Relaxed structures: Fm-3m LiF(100) on P21/m ZrSe3(001)

8 cells of LiF(100) on 3 of ZrSe3(001), with [011] along [100]; the film is strained by +0.6% and −3.4% in the plane and +1.1% along its normal. The learned potential PET-MAD placed the film on the substrate, for up to three pairs of terminations. DFT then relaxed up to 6 Å on each side of the interface, with the rest of the substrate held and the rest of the film rigid, and the same atoms of each slab alone.

The interface (72 F, 72 Li, 54 Se and 18 Zr atoms), relaxed in r2SCAN+rVV10:
216
Lattice="0 5.4177 0 -11.283 0 0 0 0 57.6" pbc="T T F"
Se -10.341 5.232 6.642
Se -6.58 5.232 6.642
Se -2.819 5.232 6.642
Se -10.35 2.155 6.667
Se -6.589 2.155 6.667
Se -2.828 2.155 6.667
Zr -8.465 0.978 8.287
Zr -4.704 0.978 8.287
Zr -0.943 0.978 8.287
Se -8.462 3.69 9.274
Se -4.701 3.69 9.274
Se -0.94 3.69 9.274
Se -10.344 0.977 10.27
Se -6.583 0.977 10.27
Se -2.822 0.977 10.27
Zr -10.343 3.688 11.256
Zr -6.582 3.688 11.256
Zr -2.821 3.688 11.256
Se -8.462 2.49 12.86
Se -4.701 2.49 12.86
Se -0.94 2.49 12.86
Se -8.462 4.844 12.918
Se -4.701 4.844 12.918
Se -0.94 4.844 12.918
Se -10.343 1.056 16.097
Se -6.582 1.056 16.097
Se -2.821 1.056 16.097
Se -10.343 3.41 16.154
Se -6.582 3.41 16.154
Se -2.821 3.41 16.154
Zr -8.462 2.211 17.759
Zr -4.701 2.211 17.759
Zr -0.94 2.211 17.759
Se -8.462 4.924 18.731
Se -4.701 4.924 18.731
Se -0.94 4.924 18.731
Se -10.343 2.209 19.747
Se -6.582 2.209 19.747
Se -2.821 2.209 19.747
Zr -10.343 4.922 20.72
Zr -6.582 4.922 20.72
Zr -2.821 4.922 20.72
Se -8.462 3.724 22.324
Se -4.701 3.724 22.324
Se -0.94 3.724 22.324
Se -8.462 0.66 22.381
Se -4.701 0.66 22.381
Se -0.94 0.66 22.381
Se -10.343 2.29 25.561
Se -6.582 2.29 25.561
Se -2.821 2.29 25.561
Se -10.343 4.644 25.618
Se -6.582 4.644 25.618
Se -2.821 4.644 25.618
Zr -8.462 3.445 27.223
Zr -4.701 3.445 27.223
Zr -0.94 3.445 27.223
Se -8.464 0.738 28.192
Se -4.701 0.738 28.191
Se -0.937 0.738 28.191
Se -10.343 3.442 29.209
Se -6.581 3.442 29.206
Se -2.821 3.442 29.206
Zr -10.342 0.734 30.178
Zr -6.582 0.734 30.174
Zr -2.82 0.734 30.173
Se -8.457 1.904 31.812
Se -4.7 1.904 31.813
Se -0.947 1.904 31.812
Se -8.456 4.97 31.799
Se -4.699 4.971 31.8
Se -0.944 4.97 31.798
F -6.078 0.7 34.845
F -3.239 0.7 34.842
F -6.076 3.409 34.843
F -3.24 3.409 34.84
F -8.898 0.701 34.891
F -0.417 0.701 34.887
Li -10.3 2.058 34.936
Li -7.482 2.057 34.913
Li -4.658 2.057 34.888
Li -1.834 2.057 34.908
F -8.896 3.41 34.879
F -0.418 3.41 34.876
Li -10.3 4.762 34.937
Li -7.483 4.76 34.913
Li -4.659 4.759 34.888
Li -1.835 4.76 34.91
Li -8.889 0.699 36.881
Li -6.068 0.699 36.86
Li -3.25 0.7 36.859
Li -0.43 0.699 36.879
F -10.3 2.056 36.9
F -7.475 2.055 36.886
F -4.658 2.054 36.87
F -1.841 2.055 36.884
Li -8.888 3.408 36.883
Li -6.067 3.409 36.865
Li -3.25 3.408 36.865
Li -0.429 3.407 36.883
F -10.3 4.762 36.901
F -7.475 4.762 36.886
F -4.658 4.763 36.87
F -1.841 4.762 36.885
F -8.887 0.7 38.893
F -6.066 0.699 38.887
F -3.25 0.7 38.886
F -0.43 0.7 38.893
Li -10.3 2.053 38.893
Li -7.476 2.053 38.887
Li -4.659 2.053 38.884
Li -1.842 2.054 38.888
F -8.887 3.408 38.893
F -6.066 3.408 38.887
F -3.25 3.408 38.886
F -0.43 3.409 38.893
Li -10.301 4.763 38.891
Li -7.477 4.762 38.889
Li -4.659 4.763 38.884
Li -1.842 4.763 38.887
Li -8.889 0.7 40.896
Li -6.069 0.7 40.896
Li -3.248 0.7 40.896
Li -0.427 0.7 40.896
F -10.3 2.054 40.896
F -7.479 2.054 40.896
F -4.658 2.054 40.896
F -1.838 2.054 40.896
Li -8.889 3.409 40.896
Li -6.069 3.409 40.896
Li -3.248 3.409 40.896
Li -0.427 3.409 40.896
F -10.3 4.763 40.896
F -7.479 4.763 40.896
F -4.658 4.763 40.896
F -1.838 4.763 40.896
F -8.889 0.7 42.902
F -6.069 0.7 42.902
F -3.248 0.7 42.902
F -0.427 0.7 42.902
Li -10.3 2.054 42.902
Li -7.479 2.054 42.902
Li -4.658 2.054 42.902
Li -1.838 2.054 42.902
F -8.889 3.409 42.902
F -6.069 3.409 42.902
F -3.248 3.409 42.902
F -0.427 3.409 42.902
Li -10.3 4.763 42.902
Li -7.479 4.763 42.902
Li -4.658 4.763 42.902
Li -1.838 4.763 42.902
Li -8.889 0.7 44.908
Li -6.069 0.7 44.908
Li -3.248 0.7 44.908
Li -0.427 0.7 44.908
F -10.3 2.054 44.908
F -7.479 2.054 44.908
F -4.658 2.054 44.908
F -1.838 2.054 44.908
Li -8.889 3.409 44.908
Li -6.069 3.409 44.908
Li -3.248 3.409 44.908
Li -0.427 3.409 44.908
F -10.3 4.763 44.908
F -7.479 4.763 44.908
F -4.658 4.763 44.908
F -1.838 4.763 44.908
F -8.889 0.7 46.913
F -6.069 0.7 46.913
F -3.248 0.7 46.913
F -0.427 0.7 46.913
Li -10.3 2.054 46.913
Li -7.479 2.054 46.913
Li -4.658 2.054 46.913
Li -1.838 2.054 46.913
F -8.889 3.409 46.913
F -6.069 3.409 46.913
F -3.248 3.409 46.913
F -0.427 3.409 46.913
Li -10.3 4.763 46.913
Li -7.479 4.763 46.913
Li -4.658 4.763 46.913
Li -1.838 4.763 46.913
Li -8.886 0.701 48.929
Li -6.065 0.701 48.929
Li -3.245 0.701 48.929
Li -0.424 0.701 48.929
F -10.297 2.054 48.922
F -7.477 2.054 48.922
F -4.656 2.054 48.922
F -1.835 2.054 48.922
Li -8.886 3.409 48.929
Li -6.065 3.409 48.929
Li -3.245 3.409 48.929
Li -0.424 3.409 48.929
F -10.297 4.763 48.922
F -7.477 4.763 48.922
F -4.656 4.763 48.922
F -1.835 4.763 48.922
Li -10.298 2.051 50.881
Li -7.478 2.051 50.881
Li -4.657 2.051 50.881
Li -1.836 2.051 50.881
Li -10.298 4.76 50.881
Li -7.478 4.76 50.881
Li -4.657 4.76 50.881
Li -1.836 4.76 50.881
F -8.885 0.7 50.963
F -6.064 0.7 50.963
F -3.244 0.7 50.963
F -0.423 0.7 50.963
F -8.885 3.409 50.963
F -6.064 3.409 50.963
F -3.244 3.409 50.963
F -0.423 3.409 50.963

The strained slab of Fm-3m LiF(100) alone (72 F and 72 Li atoms), relaxed in r2SCAN+rVV10:
144
Lattice="0 5.4177 0 -11.283 0 0 0 0 30.24" pbc="T T F"
F -8.889 0.698 7.071
F -6.068 0.699 7.071
F -3.247 0.699 7.071
F -0.427 0.698 7.071
Li -10.3 2.051 7.131
Li -7.479 2.053 7.13
Li -4.657 2.054 7.13
Li -1.839 2.051 7.13
F -8.889 3.406 7.071
F -6.068 3.408 7.071
F -3.248 3.408 7.07
F -0.427 3.408 7.071
Li -10.3 4.76 7.13
Li -7.48 4.76 7.13
Li -4.658 4.761 7.129
Li -1.837 4.76 7.13
Li -8.89 0.699 9.088
Li -6.07 0.699 9.087
Li -3.249 0.698 9.089
Li -0.428 0.698 9.09
F -10.3 2.053 9.101
F -7.479 2.053 9.1
F -4.658 2.053 9.101
F -1.838 2.053 9.101
Li -8.89 3.408 9.09
Li -6.069 3.408 9.089
Li -3.249 3.408 9.093
Li -0.429 3.407 9.089
F -10.3 4.762 9.101
F -7.479 4.762 9.101
F -4.658 4.762 9.101
F -1.838 4.762 9.101
F -8.89 0.699 11.107
F -6.069 0.699 11.108
F -3.248 0.7 11.108
F -0.428 0.699 11.107
Li -10.302 2.053 11.107
Li -7.481 2.053 11.107
Li -4.66 2.053 11.108
Li -1.839 2.053 11.107
F -8.89 3.408 11.107
F -6.069 3.408 11.107
F -3.249 3.408 11.107
F -0.428 3.408 11.108
Li -10.301 4.762 11.108
Li -7.481 4.762 11.107
Li -4.661 4.762 11.107
Li -1.839 4.763 11.108
Li -8.891 0.7 13.116
Li -6.07 0.7 13.116
Li -3.249 0.7 13.116
Li -0.429 0.7 13.116
F -10.301 2.054 13.116
F -7.481 2.054 13.116
F -4.66 2.054 13.116
F -1.839 2.054 13.116
Li -8.891 3.409 13.116
Li -6.07 3.409 13.116
Li -3.249 3.409 13.116
Li -0.429 3.409 13.116
F -10.301 4.763 13.116
F -7.481 4.763 13.116
F -4.66 4.763 13.116
F -1.839 4.763 13.116
F -8.891 0.7 15.121
F -6.07 0.7 15.121
F -3.249 0.7 15.121
F -0.429 0.7 15.121
Li -10.301 2.054 15.121
Li -7.481 2.054 15.121
Li -4.66 2.054 15.121
Li -1.839 2.054 15.121
F -8.891 3.409 15.121
F -6.07 3.409 15.121
F -3.249 3.409 15.121
F -0.429 3.409 15.121
Li -10.301 4.763 15.121
Li -7.481 4.763 15.121
Li -4.66 4.763 15.121
Li -1.839 4.763 15.121
Li -8.891 0.7 17.127
Li -6.07 0.7 17.127
Li -3.249 0.7 17.127
Li -0.429 0.7 17.127
F -10.301 2.054 17.127
F -7.481 2.054 17.127
F -4.66 2.054 17.127
F -1.839 2.054 17.127
Li -8.891 3.409 17.127
Li -6.07 3.409 17.127
Li -3.249 3.409 17.127
Li -0.429 3.409 17.127
F -10.301 4.763 17.127
F -7.481 4.763 17.127
F -4.66 4.763 17.127
F -1.839 4.763 17.127
F -8.891 0.7 19.133
F -6.07 0.7 19.133
F -3.249 0.7 19.133
F -0.429 0.7 19.133
Li -10.301 2.054 19.133
Li -7.481 2.054 19.133
Li -4.66 2.054 19.133
Li -1.839 2.054 19.133
F -8.891 3.409 19.133
F -6.07 3.409 19.133
F -3.249 3.409 19.133
F -0.429 3.409 19.133
Li -10.301 4.763 19.133
Li -7.481 4.763 19.133
Li -4.66 4.763 19.133
Li -1.839 4.763 19.133
Li -8.888 0.701 21.149
Li -6.067 0.701 21.149
Li -3.246 0.701 21.149
Li -0.425 0.701 21.149
F -10.299 2.054 21.142
F -7.478 2.054 21.142
F -4.657 2.054 21.142
F -1.837 2.054 21.142
Li -8.888 3.41 21.149
Li -6.067 3.41 21.149
Li -3.246 3.41 21.149
Li -0.425 3.41 21.149
F -10.299 4.763 21.142
F -7.478 4.763 21.142
F -4.657 4.763 21.142
F -1.837 4.763 21.142
Li -10.3 2.051 23.101
Li -7.479 2.051 23.101
Li -4.658 2.051 23.101
Li -1.838 2.051 23.101
Li -10.3 4.76 23.101
Li -7.479 4.76 23.101
Li -4.658 4.76 23.101
Li -1.838 4.76 23.101
F -8.887 0.7 23.183
F -6.066 0.7 23.183
F -3.245 0.7 23.183
F -0.424 0.7 23.183
F -8.887 3.409 23.183
F -6.066 3.409 23.183
F -3.245 3.409 23.183
F -0.424 3.409 23.183
